Relaxed surfaces of Nb3PtRuB4 (Pmmn)

Miller indices refer to the conventional cell with roughly a = 3.4 Å, b = 3.1 Å, c = 19.8 Å. A slab's termination, or an adsorbate's site, needn't be the most stable one. Unless it was free, the lattice is the bulk crystal's, which may come from another functional.

A (001) slab (8 B, 6 Nb, 2 Pt and 2 Ru atoms), relaxed in PBEsol:
18
Lattice="3.0928 0 0 0 3.3916 0 0 0 32.4873" pbc="T T F"
Pt 0.773 0.848 7.381
Nb 2.32 2.544 8.864
B 0.773 0.848 9.673
B 2.32 0.848 10.556
Nb 0.773 2.544 11.447
B 2.32 0.848 12.359
B 0.773 0.848 13.295
Nb 2.32 2.544 14.077
Ru 0.773 0.848 15.56
Ru 2.32 2.544 16.927
Nb 0.773 0.848 18.41
B 2.32 2.544 19.193
B 0.773 2.544 20.129
Nb 2.32 0.848 21.04
B 0.773 2.544 21.931
B 2.32 2.544 22.814
Nb 0.773 0.848 23.623
Pt 2.32 2.544 25.106

A (112) slab (40 B, 30 Nb, 10 Pt and 10 Ru atoms), relaxed in PBEsol with the first 26 atoms held:
90
Lattice="4.59 0 0 -0.422 19.7493 0 0 0 25.0784" pbc="T T F"
Nb 2.189 2.442 10.834
Nb 1.978 12.256 10.82
B 4.484 3.219 11.019
B 4.273 13 10.997
B -0.317 16.531 11.836
B -0.106 6.749 11.859
Nb 2.189 7.493 12.036
Nb 1.978 17.307 12.021
B 3.443 3.82 12.336
B 3.231 13.649 12.325
Ru -0.106 8.951 12.382
Pt -0.317 18.752 12.365
Nb 1.148 4.681 12.541
Nb 0.936 14.539 12.537
Pt 2.401 0.468 12.713
Ru 2.189 10.269 12.696
B 3.231 15.401 12.742
B 3.443 5.572 12.753
Nb -0.106 11.727 13.043
Nb 0.106 1.913 13.057
B 2.401 2.69 13.242
B 2.189 12.471 13.22
B 2.401 6.22 14.082
B 2.189 16.002 14.06
Nb -0.106 16.778 14.244
Nb 0.106 6.964 14.259
B 4.124 7.876 7.55
B 3.969 17.6 7.459
Nb 1.747 8.529 7.692
Nb 1.626 18.364 7.671
Pt 4.331 0.019 7.899
B 3.142 4.901 7.994
B 2.878 14.705 7.989
Ru 3.902 9.986 8.09
B 2.831 16.423 8.079
B 3.074 6.609 8.177
Nb 0.552 15.607 8.211
Pt 2.023 1.549 8.281
Nb 0.797 5.778 8.252
Ru 1.579 11.245 8.397
Nb 4.308 2.967 8.602
B 2.022 3.757 8.627
Nb 4.005 12.795 8.648
B 1.743 13.522 8.609
B 1.796 17.047 9.602
B 2.07 7.25 9.651
Nb 4.045 17.842 9.808
Nb 4.396 8.014 9.894
B 0.976 4.331 10.106
Ru 2.21 9.469 10.079
B 0.722 14.165 10.097
Pt 1.72 19.283 10.141
Nb 3.261 5.223 10.35
Nb 3.021 15.07 10.346
Ru -0.108 10.758 10.435
Pt 4.442 0.992 10.46
B 0.98 6.075 10.541
B 0.723 15.925 10.506
B 1.104 13.145 14.538
B 1.361 3.295 14.572
Ru 2.192 8.462 14.644
Pt 2.232 18.228 14.619
Nb 3.652 4.151 14.732
Nb 3.413 13.997 14.729
Pt -0.058 19.687 14.937
B 1.362 5.056 14.981
Ru -0.127 9.751 15
B 1.108 14.889 14.972
Nb 2.278 11.206 15.184
Nb 2.629 1.378 15.27
B 0.014 11.97 15.427
B 0.288 2.173 15.477
Nb 2.669 6.425 16.431
B 0.341 5.699 16.47
B 0.062 15.463 16.452
Nb 2.366 16.254 16.476
Ru 0.505 7.975 16.681
Nb 1.287 13.443 16.826
Pt 0.061 17.672 16.797
Nb 1.531 3.613 16.867
B 3.6 12.611 16.901
B 3.843 2.797 17
Ru 2.772 9.234 16.988
B 3.796 4.515 17.089
B 3.532 14.32 17.084
Pt 2.343 19.202 17.179
Nb 0.458 0.856 17.407
Nb 0.337 10.691 17.386
B 2.55 11.344 17.529
B 2.705 1.62 17.619

A (107) slab (40 B, 30 Nb, 10 Pt and 10 Ru atoms), relaxed in PBEsol with the first 24 atoms held:
90
Lattice="3.0928 0 0 0 30.5413 0 0 0 24.0845" pbc="T T F"
B 2.32 6.898 10.257
B 2.32 17.78 10.29
B 0.773 22.139 10.294
B 2.32 5.765 11.657
B 0.773 10.125 11.661
B 0.773 21.007 11.694
B 2.32 25.336 11.736
Nb 2.32 3.385 11.902
Pt 0.773 1.133 11.99
Nb 0.773 7.641 12.035
Ru 0.773 14.185 12.035
Ru 2.32 16.356 12.049
Nb 0.773 18.617 11.951
Nb 2.32 22.901 12.049
Nb 2.32 11.924 12.134
Pt 2.32 29.409 12.094
Nb 0.773 27.156 12.182
B 0.773 5.206 12.349
B 2.32 9.535 12.391
B 2.32 20.416 12.423
B 0.773 24.776 12.427
B 2.32 8.402 13.791
B 0.773 12.761 13.795
B 0.773 23.643 13.827
B 2.32 0.654 7.422
B 0.773 15.935 7.523
B 0.773 0.04 7.563
B 0.773 4.891 7.552
B 2.32 20.172 7.571
Pt 0.773 26.523 7.61
Ru 0.773 8.854 7.786
Ru 2.32 10.971 7.841
Nb 0.773 13.428 7.841
Pt 2.32 24.2 7.787
Nb 2.32 28.805 7.772
Nb 0.773 2.457 7.878
B 2.32 4.259 7.923
Nb 2.32 6.629 7.94
Nb 2.32 17.734 7.918
B 2.32 15.294 7.955
B 0.773 19.554 7.974
Nb 0.773 21.899 7.96
B 2.32 3.137 9.537
B 0.773 7.484 9.538
B 0.773 18.436 9.577
B 2.32 22.697 9.607
Nb 2.32 0.724 9.772
Ru 0.773 11.689 9.822
Nb 0.773 5.016 9.942
Nb 2.32 9.35 9.937
Ru 2.32 13.837 9.882
Nb 0.773 16.051 9.863
Pt 2.32 26.739 9.9
Pt 0.773 29.032 9.9
Nb 2.32 20.28 9.955
Nb 0.773 24.499 10.026
B 0.773 2.567 10.206
B 2.32 27.975 13.879
Nb 2.32 6.043 14.058
Nb 0.773 10.262 14.13
Nb 0.773 21.192 14.147
Nb 2.32 25.526 14.143
Pt 2.32 1.509 14.185
Pt 0.773 3.803 14.185
Nb 2.32 14.491 14.221
Ru 0.773 16.704 14.203
Ru 2.32 18.853 14.263
Nb 0.773 29.818 14.312
B 0.773 7.844 14.478
B 2.32 12.105 14.508
B 2.32 23.058 14.547
B 0.773 27.405 14.547
Nb 2.32 8.643 16.125
B 2.32 10.987 16.11
B 0.773 15.248 16.129
Nb 0.773 23.913 16.145
Nb 0.773 12.807 16.166
Nb 2.32 17.113 16.243
Ru 0.773 19.571 16.244
B 0.773 26.282 16.162
Nb 2.32 28.084 16.207
Nb 0.773 1.737 16.312
Pt 0.773 6.341 16.297
Ru 2.32 21.688 16.298
Pt 2.32 4.019 16.474
B 0.773 10.369 16.513
B 2.32 25.65 16.533
B 2.32 30.501 16.521
B 2.32 14.606 16.562
B 0.773 29.887 16.662

A (111) slab (40 B, 30 Nb, 10 Pt and 10 Ru atoms), relaxed in PBEsol with the first 32 atoms held:
90
Lattice="4.59 0 0 2.084 19.3485 0 0 0 26.01" pbc="T T F"
B 3.231 15.45 11.001
B 4.484 6.754 11.117
Nb 2.189 7.513 11.208
Ru 4.484 9.002 11.385
Ru 2.189 10.347 11.545
Nb 4.484 11.835 11.722
B 2.189 12.595 11.812
B 3.443 3.899 11.929
Nb 1.148 4.778 12.033
B 3.443 5.687 12.141
B 2.189 16.198 12.241
Nb 4.484 16.991 12.335
Pt 2.189 18.466 12.511
Pt 2.401 0.613 12.688
Nb 4.696 2.088 12.864
B 2.401 2.88 12.958
B 5.738 13.392 13.058
Nb 3.443 14.3 13.166
B 5.738 15.18 13.27
B 2.401 6.484 13.387
Nb 4.696 7.243 13.477
Ru 2.401 8.732 13.654
Ru 4.696 10.077 13.814
Nb 2.401 11.565 13.991
B 4.696 12.325 14.081
B 1.359 3.629 14.198
Nb 3.654 4.508 14.302
B 1.359 5.417 14.411
B 4.696 15.928 14.51
Nb 2.401 16.721 14.604
Pt 4.696 18.196 14.78
Pt 0.317 0.343 14.958
B 3.111 4.497 7.502
Nb 0.775 5.311 7.694
B 3.08 6.162 7.717
B 1.861 16.759 7.765
Nb 4.11 17.542 7.89
Pt 6.393 18.96 7.949
Pt 2.006 1.166 8.142
B 2.001 3.4 8.243
Nb 4.292 2.625 8.309
B 5.313 15.665 8.524
B 5.348 13.949 8.626
B 1.939 7.088 8.713
Nb 3.034 14.874 8.748
Nb 4.192 7.748 8.995
Ru 1.683 9.292 9.294
Ru 3.965 10.548 9.447
B 4.214 12.843 9.384
Nb 1.88 12.145 9.512
B 0.951 4.155 9.659
Nb 3.224 5.035 9.828
B 0.937 5.949 9.884
B 4.291 16.457 9.959
Nb 1.947 17.27 10.074
Pt 4.211 18.739 10.242
Pt 4.425 0.864 10.389
Nb 2.17 2.332 10.549
B 4.475 3.133 10.661
B 3.216 13.654 10.784
Nb 5.516 14.58 10.933
Nb 2.597 1.811 15.122
B 4.866 2.629 15.248
B 3.592 13.145 15.312
Nb 5.902 14.014 15.405
B 3.601 14.927 15.543
B 4.807 6.197 15.645
Nb 2.46 6.994 15.674
Ru 4.585 8.453 15.971
Ru 2.277 9.811 16.131
Nb 4.73 11.291 16.176
B 2.474 12.075 16.329
Nb 1.515 4.26 16.539
B 3.827 3.372 16.619
B 3.817 5.137 16.781
B 2.549 15.667 16.948
Nb 4.857 16.457 16.877
Pt 2.56 17.905 17.036
Pt 2.762 0.102 17.226
Nb 0.466 1.526 17.312
B 2.699 2.31 17.419
Nb 3.756 13.7 17.552
B 1.478 12.884 17.722
B 6.01 14.604 17.704
B 2.746 6.056 17.824
Nb 5.113 6.749 17.91
Ru 2.9 8.225 18.027
Ru 5.181 9.556 18.182
Nb 2.778 11.019 18.418
B 5.003 11.705 18.491
